Relaxed surfaces of NaP4Ga3Sn (P3m1)

Miller indices refer to the conventional cell with roughly a = 3.8 Å, c = 15.1 Å. A slab's termination, or an adsorbate's site, needn't be the most stable one. Unless it was free, the lattice is the bulk crystal's, which may come from another functional.

A (0001) slab (6 Ga, 2 Na, 8 P and 2 Sn atoms), relaxed in r2SCAN+rVV10 with the first 8 atoms held:
18
Lattice="3.8471 0 0 0 6.6634 0 0 0 29.9579" pbc="T T F"
P 1.924 1.111 12.523
P 0 4.442 12.523
Ga 0 0 13.275
Ga 1.924 3.332 13.275
P 0 0 15.665
P 1.924 3.332 15.665
Ga 0 2.221 16.43
Ga 1.924 5.553 16.43
Na 0 6.642 7.651
P 0 2.218 9.278
P 1.924 5.56 9.331
Ga 1.924 1.145 10.132
Ga 0 4.41 10.093
Sn 0 2.198 19.099
Sn 1.924 5.586 19.134
P 1.924 1.125 20.396
P 0 4.435 20.356
Na 1.924 3.358 22.105

A (11-20) slab (18 Ga, 6 Na, 24 P and 6 Sn atoms), relaxed in r2SCAN+rVV10:
54
Lattice="6.6634 0 0 0 15.1379 0 0 0 24.4377" pbc="T T F"
P 4.335 5.211 7.213
P 6.527 8.29 7.182
P 4.599 12.947 7.272
Na 0.039 0.04 7.368
P 2.206 1.924 7.368
Sn 2.535 11.662 7.491
Ga 1.894 9.059 7.841
Ga 4.141 2.986 7.893
Ga 6.371 6.051 7.864
Na 3.402 15.047 9.108
Sn 5.565 11.693 9.214
P 1.149 12.912 9.235
P 5.595 1.873 9.331
Ga 1.163 2.699 9.305
Ga 3.371 5.839 9.273
Ga 5.616 9.046 9.257
P 1.147 5.091 9.381
P 3.391 8.224 9.383
P 4.463 5.092 11.229
P 0.017 8.253 11.228
Sn 2.257 11.707 11.238
P 4.498 12.909 11.233
P 2.247 1.855 11.255
Ga 4.462 2.692 11.285
Ga 0.019 5.862 11.305
Ga 2.237 9.038 11.298
Na 0.042 15.064 11.276
Ga 3.351 5.862 13.133
Ga 5.569 9.038 13.14
P 5.579 1.855 13.182
Ga 1.13 2.692 13.153
P 1.132 5.092 13.209
P 3.348 8.253 13.21
Sn 5.589 11.707 13.2
P 1.166 12.909 13.204
Na 3.374 15.064 13.162
P 2.263 1.873 15.106
Ga 4.495 2.699 15.133
P 4.479 5.091 15.057
P 0.059 8.224 15.055
Ga 0.039 5.839 15.165
Ga 2.285 9.046 15.18
Sn 2.234 11.693 15.224
P 4.481 12.912 15.202
Na 0.07 15.047 15.33
Ga 0.81 2.986 16.544
Ga 3.04 6.051 16.573
Ga 5.226 9.059 16.597
Sn 5.867 11.662 16.947
Na 3.37 0.04 17.07
P 5.538 1.924 17.07
P 1.004 5.211 17.225
P 1.268 12.947 17.165
P 3.195 8.29 17.256

A (0001) slab (3 Ga, 1 Na, 4 P and 1 Sn atoms), relaxed in r2SCAN+rVV10 with the first 4 atoms held:
9
Lattice="3.8471 0 0 -1.9235 3.3317 0 0 0 27.76" pbc="T T F"
P 1.924 1.111 12.523
Ga 0 0 13.275
P 0 0 15.665
Ga 0 2.221 16.43
Na 0 0 7.535
P 0 2.221 9.288
Ga 1.924 1.111 10.177
Sn 0 2.221 19.084
P 1.924 1.111 20.251

A (01-16) slab (36 Ga, 12 Na, 48 P and 12 Sn atoms), relaxed in r2SCAN+rVV10 with the first 38 atoms held:
108
Lattice="7.6942 0 0 0 25.0751 0 0 0 26.8881" pbc="T T F"
Na 0 5.318 11.433
Na 3.847 5.318 11.433
P 1.924 3.106 12.514
P 5.771 3.106 12.514
P 0 10.001 12.607
P 3.847 10.001 12.607
Ga 1.924 11.393 12.608
Ga 5.771 11.393 12.608
P 0 15.487 12.72
P 3.847 15.487 12.72
Sn 0 1.466 12.84
Sn 3.847 1.466 12.84
Ga 1.924 16.827 12.791
Ga 5.771 16.827 12.791
P 0 20.926 12.897
P 3.847 20.926 12.897
Ga 1.924 22.273 12.958
Ga 5.771 22.273 12.958
Na 1.924 7.974 13.444
Na 5.771 7.974 13.444
P 0 5.762 14.526
P 3.847 5.762 14.526
P 1.924 12.657 14.618
P 5.771 12.657 14.618
Ga 0 14.049 14.619
Ga 3.847 14.049 14.619
P 1.924 18.144 14.731
P 5.771 18.144 14.731
Ga 0 19.483 14.803
Ga 3.847 19.483 14.803
Sn 1.924 4.122 14.852
Sn 5.771 4.122 14.852
P 1.924 23.582 14.909
P 5.771 23.582 14.909
Ga 0 24.929 14.969
Ga 3.847 24.929 14.969
Na 0 10.63 15.455
Na 3.847 10.63 15.455
Na 0 24.601 7.546
Sn 3.847 20.942 8.336
P 0 4.582 8.541
P 3.847 4.612 8.516
P 0 10.078 8.482
P 3.847 10.078 8.483
P 1.956 22.765 8.466
P 5.739 22.765 8.466
P 0 15.5 8.689
P 3.847 15.485 8.678
Ga 1.921 5.777 8.997
Ga 5.773 5.777 8.997
Ga 1.923 11.174 9.126
Ga 5.771 11.174 9.126
Sn 0 21.38 9.132
Ga 1.929 16.575 9.337
Ga 5.765 16.575 9.337
Na 1.961 2.657 9.397
Na 5.733 2.657 9.397
P 0 0.413 10.507
P 3.847 0.43 10.499
Ga 0 8.816 10.508
Ga 3.847 8.811 10.506
P 1.921 7.414 10.622
P 5.773 7.414 10.622
P 1.925 12.859 10.726
P 5.769 12.859 10.726
Ga 0 14.196 10.704
Ga 3.847 14.204 10.705
Ga 3.847 19.791 10.785
Sn 1.939 23.833 10.796
Sn 5.755 23.833 10.796
P 1.988 18.296 10.907
P 5.706 18.296 10.907
Ga 0 19.467 11.008
P 1.919 8.478 16.537
P 5.775 8.478 16.537
Ga 1.936 16.656 16.596
Ga 5.758 16.656 16.596
P 0 15.307 16.66
P 3.847 15.302 16.65
P 0 20.865 16.724
Sn 0 6.896 16.83
Sn 3.847 6.904 16.831
P 3.847 20.815 16.768
P 0 1.194 16.917
P 3.847 1.19 16.922
Ga 1.935 22.188 16.864
Ga 5.759 22.188 16.864
Ga 1.925 2.548 17.029
Ga 5.769 2.548 17.029
Na 1.969 13.232 17.466
Na 5.725 13.232 17.466
Ga 3.847 19.019 18.242
Ga 0 19.075 18.173
P 0 11.384 18.432
Ga 0 24.472 18.39
Ga 3.847 24.475 18.398
Ga 0 4.855 18.496
Ga 3.847 4.858 18.494
P 3.847 11.334 18.453
P 1.901 17.902 18.72
P 5.794 17.902 18.72
Sn 1.91 9.844 18.812
Sn 5.785 9.844 18.812
P 1.924 23.328 18.952
P 5.771 23.328 18.952
P 1.925 3.701 19.098
P 5.77 3.701 19.098
Na 0 15.861 19.483

A (01-13) slab (12 Ga, 4 Na, 16 P and 4 Sn atoms), relaxed in r2SCAN+rVV10 with the first 12 atoms held:
36
Lattice="3.8471 0 0 -1.9235 18.1399 0 0 0 25.6053" pbc="T T F"
P 1.924 12.404 11.318
Ga 0 13.654 11.823
P 0 9.17 12.122
Ga 1.924 10.409 12.635
P 1.924 5.869 12.971
Na 0 3.68 13.086
Sn 1.924 17.718 13.132
P 1.924 1.233 13.37
Ga 0 7.182 13.435
P 0 14.24 14.098
Ga 1.924 15.49 14.603
P 1.924 11.006 14.902
Sn 1.924 13.775 7.286
Na 1.924 17.957 7.391
P 1.924 1.991 7.468
P 0 15.401 7.863
Ga 0 2.978 8.249
P 0 10.489 8.316
P 1.924 7.341 9.118
Ga 1.924 11.326 9.214
Ga 0 8.486 9.77
P 0 4.121 10.265
Sn 0 15.845 10.339
Na 1.924 1.848 10.417
Ga 1.924 5.508 10.553
P 1.924 17.502 10.611
Ga 0 12.242 15.447
Ga 1.924 8.868 15.752
Sn 1.924 1.767 15.886
Na 1.924 5.34 15.864
P 0 7.626 15.885
P 0 3.171 16.474
Ga 0 17.426 16.798
P 1.924 16.107 16.975
Ga 1.924 13.876 17.665
P 0 12.638 17.816
